Relaxed structures: amorphous SiO2/HfO2 with an oxide layer of 75% Mo and 25% Ga

Each slab has the added oxide between SiO2 below and HfO2 above. Learned potentials melted, quenched and relaxed it. DFT then relaxed only its middle, for up to 12 steps.

A slab (Ga2Hf24Mo6O117Si24), relaxed in r2SCAN:
173
Lattice="10.5 0 0 0 10.5 0 0 0 31" pbc="T T F"
O 2.996 5.014 5.482
O 5.246 6.572 5.822
O 5.366 3.873 5.883
Si 4.455 5.193 6.185
O 0.257 4.085 6.446
O 7.318 8.254 6.417
Si 1.819 4.564 6.549
O 7.016 1.911 6.621
O 10.146 8.079 6.771
Si 5.887 7.631 6.907
O 3.101 0.407 7.003
Si 5.922 2.995 7.143
O 2.465 3.141 7.071
O 1.563 6.036 7.213
O 4.772 8.794 7.16
Si 8.675 8.676 7.255
O 8.685 10.321 7.304
O 2.119 8.527 7.589
Si 8.118 1.306 7.655
Si 0.922 7.451 7.652
Si 3.418 9.474 7.736
Si 3.167 1.871 7.751
O 9.255 2.443 7.766
O 4.248 5.209 7.843
O 4.739 2.2 7.899
Si 10.026 3.853 7.9
O 6.521 4.073 8.234
O 9.201 5.213 8.3
O 6.17 6.789 8.281
O 8.483 7.932 8.681
Si 5.619 5.339 8.753
O 7.323 1.287 9.07
O 0.644 3.569 9.054
O 0.328 7.123 9.145
O 2.486 1.594 9.206
Si 9.276 6.598 9.199
O 3.622 9.763 9.339
Si 2.809 0.353 10.205
O 5.19 5.486 10.253
Si 7.548 0.673 10.561
O 8.543 6.197 10.558
Si 0.378 3.453 10.735
O 1.383 10.191 10.672
O 9.147 0.587 10.888
O 9.269 3.718 10.934
O 7.038 9.668 10.869
O 0.729 1.994 11.277
O 3.825 0.843 11.384
Si 0.178 0.5 11.462
O 6.521 1.577 11.452
O 4.596 3.346 11.609
Si 8.429 4.943 11.582
Si 5.316 4.778 11.67
Si 4.991 1.814 11.944
O 1.15 4.297 11.948
O 6.892 4.581 11.929
O 5.324 8.303 12.221
Si 6.797 8.956 12.303
O 4.453 5.776 12.635
O 7.972 7.912 12.605
O 9.087 5.449 12.936
O 0.213 10.436 12.965
O 2.806 8.54 13.06
O 10.461 7.548 13.438
Si 8.977 6.972 13.498
Mo 4.176 7.404 13.481
O 5.015 1.688 13.58
Si 1.352 4.035 13.579
Ga 1.04 8.961 13.551
O 6.794 10.06 13.561
O 2.912 3.489 13.871
O 0.463 2.805 14.244
O 7.718 2.131 14.255
O 1.039 5.305 14.478
O 5.545 4.356 14.631
O 5.514 7.723 14.656
Mo 6.639 0.977 14.78
O 3.246 6.732 14.849
O 8.273 6.795 14.919
Mo 4.375 3.211 15.008
O 1.175 8.649 15.459
Ga 1.519 6.677 15.552
Si 0.352 2.281 15.77
O 0.88 0.752 15.853
O 5.304 1.831 15.895
Hf 6.842 7.305 16.12
O 7.374 0.367 16.288
O 9.367 2.512 16.474
O 3.64 3.81 16.506
Si 1.415 9.878 16.547
O 8.331 8.597 16.813
O 1.063 3.269 16.886
O 9.331 5.329 16.907
O 2.982 9.951 16.871
O 5.793 8.855 17.131
O 1.773 6.216 17.25
O 6.502 6.012 17.514
Mo 9.668 3.919 17.727
O 0.562 9.638 17.916
Hf 2.438 4.556 17.997
Mo 7.478 9.641 17.975
Hf 4.199 9.496 18.361
O 5.958 0.099 18.84
O 8.607 0.171 18.939
O 0.455 4.479 18.971
O 4.084 5.264 18.986
O 8.466 3.767 19.051
O 7.347 8.23 19.167
O 2.338 8.434 19.215
Hf 5.895 6.192 19.366
O 4.695 7.85 19.49
O 3.683 0.496 19.652
O 2.557 3.392 19.734
O 10.066 7.901 19.747
Mo 0.739 9.258 19.765
O 0.602 0.617 20.098
O 6.013 4.256 20.283
Hf 5.665 0.585 20.801
Hf 4.026 4.234 20.831
O 7.463 6.205 20.775
Hf 8.884 0.845 20.938
O 7.214 1.997 20.966
Hf 7.938 4.135 21.032
Hf 0.87 4.247 21.011
O 2.209 5.787 21.018
Hf 3.272 7.636 21.002
Hf 8.345 8.034 20.973
Hf 2.466 0.974 21.212
O 7.333 9.838 21.192
O 1.895 9.337 21.342
O 9.64 2.735 21.38
O 4.463 2.239 21.488
O 9.828 5.519 21.48
O 4.681 6.142 21.504
O 9.815 9.517 21.484
O 4.591 9.509 21.576
O 1.64 2.583 21.886
O 3.309 0.734 23.134
O 8.56 0.734 23.123
O 3.31 4.213 23.133
O 8.561 4.212 23.125
O 3.322 7.723 23.129
O 8.573 7.723 23.12
O 0.59 0.725 23.33
O 5.838 0.725 23.329
O 0.59 4.218 23.331
O 5.839 4.218 23.329
O 0.601 7.721 23.32
O 5.849 7.722 23.317
Hf 4.722 2.472 23.62
Hf 9.973 2.471 23.613
Hf 4.734 5.971 23.611
Hf 9.986 5.969 23.607
Hf 4.733 9.472 23.613
Hf 9.986 9.472 23.605
Hf 2.064 0.722 24.721
Hf 7.317 0.723 24.712
Hf 2.065 4.218 24.72
Hf 7.317 4.218 24.713
Hf 2.071 7.72 24.714
Hf 7.323 7.721 24.705
O 0.916 2.471 25.143
O 3.36 2.474 25.102
O 6.169 2.473 25.142
O 8.61 2.473 25.093
O 0.927 5.974 25.138
O 3.368 5.97 25.084
O 6.178 5.976 25.133
O 8.618 5.97 25.075
O 0.926 9.468 25.136
O 3.368 9.474 25.085
O 6.179 9.469 25.135
O 8.619 9.474 25.074

A slab (Ga2Hf24Mo6O117Si24), relaxed in r2SCAN:
173
Lattice="10.5 0 0 0 10.5 0 0 0 31" pbc="T T F"
O 10.183 8.895 5.498
O 0.717 1.18 5.722
O 10.373 3.712 5.847
O 9.416 6.224 5.77
O 7.665 4.291 6.119
O 4.187 0.811 6.216
Si 0.645 10.102 6.194
O 5.076 3.48 6.261
Si 9.2 7.764 6.264
O 7.568 8.087 6.318
O 2.205 9.547 6.349
O 2.51 2.918 6.398
Si 9.216 4.729 6.423
Si 0.905 2.618 6.524
O 4.89 8.663 6.671
Si 3.995 2.358 6.79
O 5.842 6.102 6.829
Si 6.223 4.49 6.867
Si 3.746 9.859 6.89
Si 6.169 7.696 7.127
O 10.27 10.38 7.527
O 9.73 7.758 7.799
O 0.59 2.769 8.144
O 9.373 4.705 8.053
O 4.166 2.169 8.411
O 6.368 3.982 8.395
Si 9.988 9.17 8.541
O 3.679 10.112 8.51
O 6.127 0.39 8.692
O 6.428 7.874 8.751
Si 10.389 3.931 9.066
Si 4.596 0.791 9.173
O 0.977 9.071 9.161
O 8.571 9.499 9.218
O 8.376 1.552 9.441
Si 7.511 0.188 9.488
O 0.915 5.086 9.526
Si 6.304 4.389 9.932
O 7.093 5.766 10.121
Si 6.712 7.318 10.261
O 9.735 3.434 10.446
O 4.786 4.491 10.442
Si 8.458 2.517 10.742
Si 1.198 8.62 10.744
O 4.509 1.026 10.763
O 7.057 3.302 10.852
O 1.801 7.105 10.869
Si 1.374 5.556 10.98
O 6.997 10.416 10.982
O 5.337 7.514 11.094
O 7.903 7.867 11.201
O 2.415 4.464 11.497
O 10.273 8.731 11.519
O 2.243 9.568 11.51
Si 3.98 4.376 11.838
O 8.586 1.681 12.117
O 0.182 5.484 12.124
Si 8.881 8.467 12.336
Si 7.487 0.509 12.401
Si 4.652 1.403 12.352
O 4.312 2.971 12.55
Si 4.924 7.172 12.623
O 4.253 5.705 12.707
O 6.12 1.104 13.015
Si 2.903 9.546 12.998
O 3.947 8.325 13.137
O 8.264 9.78 13.083
O 3.63 0.471 13.177
O 8.276 5.248 13.629
O 6.219 7.098 13.597
O 9.156 7.5 13.594
Mo 10.139 5.867 13.815
O 1.813 9.303 14.159
O 1.625 2.292 14.315
O 0.887 6.896 14.554
O 5.736 4.526 14.676
Mo 6.876 5.746 14.759
O 10.325 4.527 14.95
O 3.156 4.235 15.551
Mo 1.212 8.59 15.827
Mo 2.063 2.809 15.852
O 10.264 9.395 15.939
O 8.066 4.985 16.105
O 6.454 6.771 16.287
O 3.142 1.544 16.549
Ga 9.41 3.729 16.59
O 8.239 2.257 16.677
O 5.221 9.258 16.671
O 0.535 2.883 16.803
O 2.353 9.507 16.811
O 3.832 6.706 16.884
Ga 3.945 4.868 17.122
O 0.889 7.195 17.141
O 5.828 1.112 17.631
Mo 4.943 7.865 17.701
Hf 3.961 0.188 17.754
O 8.555 10.3 17.831
Hf 7.47 5.82 17.895
Mo 7.565 1.27 18.012
O 2.619 4.179 18.139
O 5.549 4.677 18.084
O 8.893 7.227 18.138
O 9.103 4.528 18.261
Si 10.462 7.227 18.464
O 6.301 7.402 18.788
O 3.943 8.77 18.853
O 7.839 2.515 19.334
O 0.248 8.482 19.449
O 3.676 0.952 19.465
O 0.37 6.05 19.595
O 10.448 0.719 19.679
O 7.274 0.142 19.848
Hf 9.143 9.796 19.844
Hf 2.055 4.703 19.928
O 3.741 6.057 19.861
O 7.269 5.378 20.009
Hf 5.23 4.558 20.169
Hf 9.123 4.285 20.31
O 0.532 3.457 20.406
O 3.443 3.557 20.787
O 5.766 2.83 20.952
O 8.844 8.165 21.151
Hf 7.24 1.513 21.316
Hf 3.9 1.617 21.297
Hf 0.198 1.667 21.346
Hf 7.16 7.056 21.382
Hf 0.392 7.286 21.398
Hf 3.753 7.343 21.438
O 5.561 8.175 21.37
O 2.051 8.347 21.5
O 8.86 2.846 21.618
O 9.073 0.309 21.8
O 2.03 0.912 21.819
O 5.482 5.664 21.847
O 9.156 5.695 21.795
O 1.898 5.795 21.784
O 5.494 0.511 21.905
O 7.261 1.648 23.48
O 0.268 1.653 23.482
O 3.762 1.651 23.48
O 0.272 6.902 23.479
O 3.76 6.9 23.479
O 7.265 6.897 23.476
O 0.262 4.373 23.673
O 3.758 4.373 23.677
O 7.261 4.37 23.673
O 0.264 9.623 23.679
O 3.763 9.623 23.68
O 7.262 9.62 23.674
Hf 2.013 0.238 23.966
Hf 5.511 0.237 23.965
Hf 9.011 0.235 23.965
Hf 2.011 5.49 23.963
Hf 5.509 5.485 23.959
Hf 9.01 5.485 23.961
Hf 0.261 2.902 25.066
Hf 3.758 2.9 25.065
Hf 7.258 2.899 25.065
Hf 3.762 8.149 25.065
Hf 7.262 8.147 25.063
Hf 0.265 8.151 25.067
O 2.012 1.608 25.438
O 5.51 1.603 25.438
O 9.007 1.604 25.437
O 2.012 6.856 25.439
O 5.513 6.852 25.432
O 9.012 6.854 25.432
O 5.51 4.045 25.486
O 9.01 4.046 25.488
O 2.008 4.051 25.492
O 2.014 9.299 25.495
O 5.514 9.293 25.49
O 9.01 9.295 25.491

A slab (Ga2Hf24Mo6O117Si24), relaxed in r2SCAN:
173
Lattice="10.5 0 0 0 10.5 0 0 0 30" pbc="T T F"
O 1.71 0.561 5.067
O 2.025 3.406 5.195
O 9.518 6.581 5.447
O 8.828 3.955 5.506
O 2.77 6.049 5.457
O 10.242 9.147 5.541
O 4.935 7.755 5.57
O 2.35 8.626 5.575
Si 1.447 2 5.788
O 10.325 1.927 5.911
Si 1.227 9.735 5.91
O 7.623 1.511 6.016
Si 3.375 7.465 6.026
O 7.717 8.217 6.122
Si 2.111 4.739 6.171
Si 9.323 7.994 6.229
Si 8.882 2.516 6.283
Si 9.522 5.212 6.29
Si 6.15 8.318 6.542
O 5.924 9.937 6.634
O 0.576 4.932 6.669
Si 6.875 0.625 7.182
O 2.175 1.933 7.245
O 3.033 4.495 7.466
O 1.116 10.161 7.5
O 8.635 5.38 7.657
O 3.365 7.484 7.651
O 9.944 7.774 7.736
O 8.842 2.826 7.881
O 5.944 7.46 7.922
O 8.086 10.448 8.027
O 5.98 1.523 8.174
Si 1.67 0.915 8.398
Si 8.258 4.146 8.633
Si 4.543 7.228 8.74
O 6.67 3.954 8.856
Si 3.391 4.425 9.033
Si 5.804 2.656 9.312
O 4.275 3.114 9.338
Si 10.279 8.033 9.287
O 2.786 0.302 9.392
O 0.762 1.873 9.392
O 4.248 5.767 9.386
O 9.92 9.575 9.644
Si 8.489 10.294 9.571
O 2.054 4.188 9.931
O 1.296 7.839 9.872
O 4.592 8.314 9.922
O 8.926 4.289 10.065
O 9.35 7.093 10.239
O 7.383 9.354 10.315
O 8.576 1.191 10.367
Si 1.333 2.876 10.578
O 6.203 2.083 10.787
Si 2.666 0.4 11.021
O 2.363 1.932 11.43
Si 1.578 8.254 11.447
Si 4.396 8.722 11.463
Si 7.556 1.618 11.573
O 0.235 3.41 11.633
Si 9.246 4.039 11.616
O 1.508 9.882 11.562
O 4.062 10.314 11.597
Si 9.415 7.044 11.866
Si 7.241 9.194 11.927
O 3.085 7.869 11.956
O 8.232 2.933 12.279
O 9.136 5.505 12.331
O 0.411 7.536 12.322
O 5.784 8.553 12.286
O 7.397 0.243 12.477
O 4.415 4.044 12.546
O 8.341 8.12 12.467
O 5.838 2.092 13.803
Mo 4.544 3.173 13.979
O 2.945 2.33 14.243
O 0.285 4.856 14.715
O 5.544 7.244 15.239
O 5.109 4.568 15.329
O 1.688 0.077 15.546
O 7.932 8.806 15.63
Ga 2.643 1.754 15.977
O 5.17 9.949 16.038
O 9.062 3.086 16.102
Mo 6.222 8.502 16.105
Mo 0.048 4.118 16.199
O 4.41 2.435 16.405
O 1.416 3.029 16.589
O 2.885 8.383 16.795
O 0.155 8.548 17.026
Mo 1.691 9.545 16.985
Mo 5.385 4.206 17.056
O 7.366 0.408 17.229
Ga 8.505 1.852 17.333
O 6.618 5.459 17.29
O 6.584 2.833 17.444
O 9.986 0.516 17.454
O 3.083 0.606 17.495
Hf 5.413 0.959 17.468
O 10.307 5.372 17.478
Hf 8.793 9.243 17.489
O 6.704 8.109 17.851
O 4.014 4.952 18.057
O 8.886 7.533 19.025
O 1.53 9.853 19.034
O 4.697 2.096 19.118
O 9.028 2.348 19.061
O 4.97 10.079 19.069
Hf 6.955 6.312 19.185
O 1.866 7.181 19.204
O 1.697 4.831 19.316
O 8.68 10.061 19.34
O 1.563 1.944 19.41
O 4.831 7.031 19.361
Hf 10.357 0.747 19.532
Hf 10.358 5.93 19.48
Hf 3.237 0.686 19.589
Mo 3.267 5.996 19.64
O 8.502 5.087 19.668
O 6.028 4.611 19.809
Hf 5.183 3.155 20.736
Hf 8.682 3.343 20.745
Hf 5.236 8.806 20.671
Hf 1.629 3.37 20.781
O 3.502 4.578 20.835
Hf 1.574 8.582 20.786
Hf 8.597 8.735 20.811
O 10.436 4.501 20.971
O 6.915 7.227 21.024
O 3.32 9.682 20.995
O 6.855 9.715 21.136
O 10.466 9.804 21.059
O 10.281 2.022 21.245
O 6.941 2.317 21.246
O 3.198 7.071 21.241
O 10.429 7.231 21.163
O 3.346 2.011 21.267
O 1.613 3.166 22.889
O 5.119 3.162 22.895
O 8.62 3.169 22.901
O 1.618 8.412 22.886
O 5.128 8.41 22.89
O 8.634 8.417 22.894
O 1.621 0.638 23.079
O 5.126 0.635 23.082
O 8.624 0.639 23.09
O 1.623 5.883 23.087
O 5.124 5.883 23.091
O 8.623 5.89 23.097
Hf 3.372 1.75 23.368
Hf 6.874 1.753 23.381
Hf 10.372 1.757 23.375
Hf 3.373 6.996 23.372
Hf 6.874 7.001 23.38
Hf 10.376 7.005 23.376
Hf 1.62 4.413 24.479
Hf 5.12 4.412 24.483
Hf 8.621 4.419 24.487
Hf 1.624 9.666 24.469
Hf 5.126 9.664 24.473
Hf 8.629 9.667 24.479
O 3.365 3.116 24.844
O 3.374 8.369 24.839
O 6.879 8.37 24.849
O 3.375 0.31 24.894
O 6.874 0.31 24.903
O 10.377 0.317 24.901
O 6.867 3.119 24.857
O 10.373 3.124 24.852
O 3.371 5.56 24.907
O 6.868 5.562 24.911
O 10.373 5.567 24.908
O 10.384 8.373 24.851

A slab (Ga2Hf24Mo6O117Si24), relaxed in r2SCAN:
173
Lattice="10.5 0 0 0 10.5 0 0 0 31" pbc="T T F"
O 8.546 9.016 5.491
O 9.991 1.163 5.688
O 8.214 6.169 5.721
O 1.482 3.083 6.117
O 9.409 3.753 6.134
Si 9.007 10.452 6.243
O 6.736 4.058 6.317
Si 7.879 7.685 6.255
O 2.165 5.665 6.4
O 6.249 7.796 6.41
O 7.59 0.715 6.459
Si 10.462 2.546 6.477
Si 8.198 4.75 6.564
O 4.088 3.887 6.737
O 3.49 7.952 6.704
Si 2.477 4.132 6.885
O 5.176 10.099 6.926
Si 4.969 8.501 7.148
Si 2.273 7.023 7.298
O 0.841 7.789 7.347
Si 5.566 3.624 7.365
Si 6.334 0.602 7.478
O 9.816 9.944 7.568
O 5.664 2.043 7.678
O 8.616 7.689 7.692
O 10.492 2.224 8.06
Si 10.016 8.405 8.069
O 8.33 4.993 8.181
O 2.137 4.033 8.469
O 4.992 8.235 8.737
O 6.987 0.029 8.843
O 5.89 4.426 8.764
O 2.608 6.528 8.823
Si 7.31 4.896 9.445
Si 10.396 1.665 9.552
Si 2.595 5.127 9.609
O 10.442 8.318 9.604
O 0.759 0.311 9.758
O 8.803 1.534 9.811
O 2.545 8.928 9.975
Si 4.157 8.703 10.098
Si 7.71 0.435 10.245
O 6.604 6.177 10.216
O 4.057 5.027 10.288
Si 1.017 9.315 10.311
O 0.567 2.791 10.443
O 8.011 4.143 10.71
O 1.565 5.102 10.844
O 4.661 10.075 10.779
Si 5.142 6.053 10.939
O 8.498 9.715 10.997
O 4.463 7.504 11.121
O 6.65 1.036 11.321
Si 0.939 3.81 11.594
Si 5.184 0.632 11.891
O 0.528 9.221 11.866
O 4.242 1.959 11.966
O 9.914 1.092 12.205
Si 9.622 9.991 12.174
Si 8.534 4.127 12.251
O 10.122 4.316 12.354
O 5.367 5.497 12.434
O 1.963 3.141 12.629
O 8.092 2.784 13.043
Si 3.344 2.568 13.193
O 7.995 5.359 13.215
O 5.204 0.027 13.413
O 9.014 9.943 13.678
Si 4.557 5.316 13.804
Mo 9.046 1.404 13.944
O 4.105 3.792 13.933
O 3.37 6.414 13.966
O 3.16 1.392 14.283
Si 4.227 0.239 14.731
O 10.393 2.036 14.732
O 3.31 9.373 14.902
Mo 7.441 5.352 14.986
O 5.623 5.667 14.994
O 7.925 1.185 15.345
O 1.185 7.519 15.347
Mo 2.848 7.623 15.3
O 7.625 3.781 15.671
O 1.642 4.378 15.773
O 8.307 6.448 15.902
O 5.596 8.275 15.883
O 4.951 0.674 16.086
O 9.46 8.947 16.337
Ga 8.464 2.304 16.794
O 3.439 7.071 16.832
O 9.69 3.68 17.134
Mo 0.926 4.072 17.272
O 9.678 0.997 17.481
Ga 5.915 0.636 17.588
Mo 5.454 8.09 17.559
Mo 10.035 9.754 17.684
O 6.988 2.126 17.873
O 6.029 6.374 17.873
O 1.321 9.434 17.88
O 6.797 9.467 17.891
O 1.676 2.657 18.093
O 4.148 9.177 18.183
O 1.156 5.496 18.346
O 9.189 9.163 19.155
O 5.821 0.653 19.567
O 5.667 4.077 19.637
O 8.633 6.808 19.589
Hf 2.366 9.33 19.63
O 3.287 0.711 19.72
Hf 6.88 5.839 19.704
O 8.231 4.126 19.774
O 3.41 7.482 19.828
O 6.145 7.849 19.854
O 8.317 0.892 19.963
Hf 6.982 2.511 19.988
O 2.837 4.136 20.044
Hf 7.228 9.6 20.009
Hf 1.967 2.196 20.078
Hf 1.983 6.063 20.167
O 0.959 7.941 20.337
O 0.881 0.293 20.38
O 0.233 2.673 20.982
Hf 9.63 7.47 21.095
O 0.333 5.669 21.236
Hf 4.556 0.645 21.341
Hf 9.71 0.823 21.332
Hf 4.448 4.161 21.299
Hf 9.434 4.229 21.384
O 5.645 5.888 21.374
Hf 4.702 7.724 21.385
O 5.635 2.391 21.526
O 5.844 9.555 21.604
O 3.245 9.396 21.673
O 8.669 9.353 21.666
O 3.109 2.304 21.807
O 8.341 2.467 21.853
O 3.173 5.933 21.855
O 8.326 5.906 21.882
O 4.33 0.648 23.457
O 9.582 0.65 23.466
O 4.329 4.152 23.459
O 9.579 4.153 23.466
O 9.582 7.649 23.465
O 4.331 7.651 23.458
O 1.803 0.655 23.657
O 7.055 0.657 23.657
O 1.801 4.155 23.654
O 7.054 4.156 23.657
O 1.804 7.654 23.656
O 7.055 7.656 23.659
Hf 2.917 2.406 23.942
Hf 8.169 2.406 23.949
Hf 2.918 5.905 23.942
Hf 2.919 9.405 23.943
Hf 8.169 5.906 23.951
Hf 8.17 9.406 23.95
Hf 0.334 0.654 25.049
Hf 5.582 0.654 25.043
Hf 0.334 4.154 25.048
Hf 5.582 4.155 25.043
Hf 0.334 7.654 25.048
Hf 5.582 7.655 25.044
O 4.287 2.403 25.413
O 9.539 2.406 25.422
O 4.289 5.906 25.414
O 9.54 5.906 25.424
O 4.289 9.403 25.416
O 9.54 9.402 25.423
O 1.48 2.406 25.47
O 6.728 2.405 25.471
O 1.482 5.904 25.469
O 6.729 5.904 25.471
O 1.481 9.406 25.469
O 6.729 9.407 25.47

A slab (Ga2Hf24Mo6O117Si24), relaxed in r2SCAN:
173
Lattice="10.5 0 0 0 10.5 0 0 0 30" pbc="T T F"
O 1.194 2.421 5.075
O 9.444 0.815 5.434
O 3.773 2.955 5.5
O 1.853 4.984 5.457
O 1.628 7.661 5.552
O 5.391 8.342 5.709
O 7.312 9.922 5.733
O 5.031 0.62 5.849
Si 2.246 3.444 5.792
O 3.962 6.274 5.779
Si 0.433 1.247 5.896
O 1.341 10.381 5.853
O 9.752 8.802 6.023
Si 2.404 6.354 6.147
O 6.418 5.698 6.28
Si 0.856 8.887 6.291
Si 5.823 9.786 6.322
Si 8.786 10.09 6.286
Si 4.861 2.137 6.407
O 6.269 3.005 6.419
Si 5.295 6.881 6.422
Si 6.443 4.4 7.272
O 0.125 1.775 7.4
O 2.088 3.343 7.391
O 2.34 6.485 7.776
O 1.108 8.76 7.888
O 8.699 10.322 7.901
O 4.353 1.982 7.958
O 5.27 7.155 8.024
O 5.719 9.681 7.951
O 5.158 4.375 8.267
O 7.704 4.504 8.303
Si 0.986 2.712 8.38
Si 1.553 7.498 8.79
Si 5.941 8.342 8.88
O 0.121 3.906 9.027
Si 4.437 3.166 9.062
O 7.546 8.198 9.11
Si 8.397 9.597 9.315
O 0.377 6.607 9.417
O 1.52 1.67 9.498
O 3.074 3.831 9.627
Si 7.691 4.618 9.956
O 2.469 8.077 9.995
Si 0.096 5.153 10.061
O 5.031 8.631 10.162
O 9.77 9.365 10.164
O 7.422 10.46 10.291
O 5.167 2.562 10.383
O 9.052 5.283 10.528
O 6.374 5.432 10.546
O 7.651 3.123 10.61
O 3.151 0.037 10.775
Si 3.57 8.961 10.786
Si 2.006 1.182 10.956
Si 2.661 4.051 11.183
O 1.222 4.831 11.206
Si 6.359 2.678 11.493
O 0.744 0.494 11.722
Si 10.157 9.806 11.682
O 2.488 2.522 11.774
O 3.835 5.002 11.778
Si 5.45 5.279 11.922
Si 7.269 10.39 11.919
O 6.605 1.313 12.309
O 3.78 8.501 12.322
O 0.324 8.496 12.441
O 6.015 3.878 12.546
O 6.398 9.168 12.481
O 8.805 10.234 12.47
O 5.627 6.635 12.768
Si 5.214 8.192 13.065
Mo 0.502 8.069 14.244
O 5.056 8.453 14.621
O 9.709 7.026 14.772
O 2.016 7.309 14.753
O 3.097 0.192 15.029
O 2.363 2.999 15.03
O 0.352 9.577 15.075
O 6.56 2.753 15.475
Ga 4.182 9.408 15.846
Mo 2.378 1.581 15.944
O 5.71 0.079 16.252
O 4.514 6.502 16.295
O 0.819 5.387 16.426
O 7.473 6.519 16.422
O 0.735 1.129 16.569
O 8.64 9.506 16.588
O 8.615 4.241 16.697
Hf 2.313 6.611 16.81
Hf 9.615 6.188 16.851
Mo 7.244 3.145 16.95
O 0.463 7.847 17.143
O 3.128 8.585 17.133
O 7.987 1.454 17.334
O 5.925 4.527 17.315
Mo 5.944 6.339 17.331
Hf 0.128 9.828 17.312
Mo 7.042 9.973 17.262
O 3.344 1.705 17.417
O 6.332 8.409 17.475
O 3.168 4.923 17.747
O 9.746 6.137 18.843
O 4.757 7.029 18.832
O 1.639 10.042 18.944
O 9.637 10.462 18.913
O 6.73 2.836 18.959
O 7.071 6.172 19.053
O 2.05 6.624 19.074
O 6.929 10.406 19.066
O 1.688 3.247 19.229
O 4.261 10.166 19.169
O 4.088 3.115 19.388
O 9.213 3.343 19.386
Hf 3.195 8.447 19.358
Hf 3.119 1.312 19.501
Hf 8.347 1.496 19.505
Mo 2.97 4.647 19.474
Ga 8.457 5.059 19.801
O 4.456 5.069 20.589
Hf 0.421 6.75 20.577
Hf 5.875 6.779 20.621
Hf 0.365 10.085 20.642
Hf 5.695 3.126 20.665
Hf 0.278 3.218 20.74
O 9.868 8.377 20.693
Hf 5.688 10.062 20.714
O 4.591 1.357 20.949
O 9.817 1.41 20.949
O 4.506 8.369 20.916
O 1.853 4.955 21.037
O 1.878 8.438 21.031
O 1.838 1.34 21.065
O 7.096 1.452 21.128
O 7.041 4.819 21.122
O 9.835 5.051 21.13
O 6.999 8.42 21.108
O 0.692 3.164 22.77
O 5.942 3.163 22.772
O 0.691 6.666 22.769
O 5.941 6.666 22.77
O 0.691 10.166 22.768
O 5.941 10.163 22.769
O 3.22 3.157 22.966
O 8.47 3.158 22.967
O 3.22 6.655 22.966
O 8.47 6.656 22.968
O 3.219 10.157 22.966
O 8.469 10.157 22.965
Hf 2.106 1.407 23.255
Hf 7.356 1.406 23.254
Hf 2.107 4.907 23.254
Hf 7.357 4.908 23.255
Hf 2.107 8.407 23.252
Hf 7.357 8.407 23.254
Hf 4.692 3.156 24.356
Hf 9.943 3.157 24.356
Hf 4.692 6.656 24.355
Hf 9.943 6.657 24.354
Hf 4.693 10.155 24.354
Hf 9.943 10.157 24.355
O 0.738 1.412 24.728
O 5.988 1.409 24.726
O 0.738 4.912 24.724
O 5.987 4.911 24.727
O 0.738 8.412 24.725
O 5.988 8.411 24.727
O 3.547 1.406 24.78
O 8.797 1.407 24.779
O 3.546 4.906 24.781
O 8.797 4.907 24.783
O 3.547 8.405 24.778
O 8.798 8.407 24.78
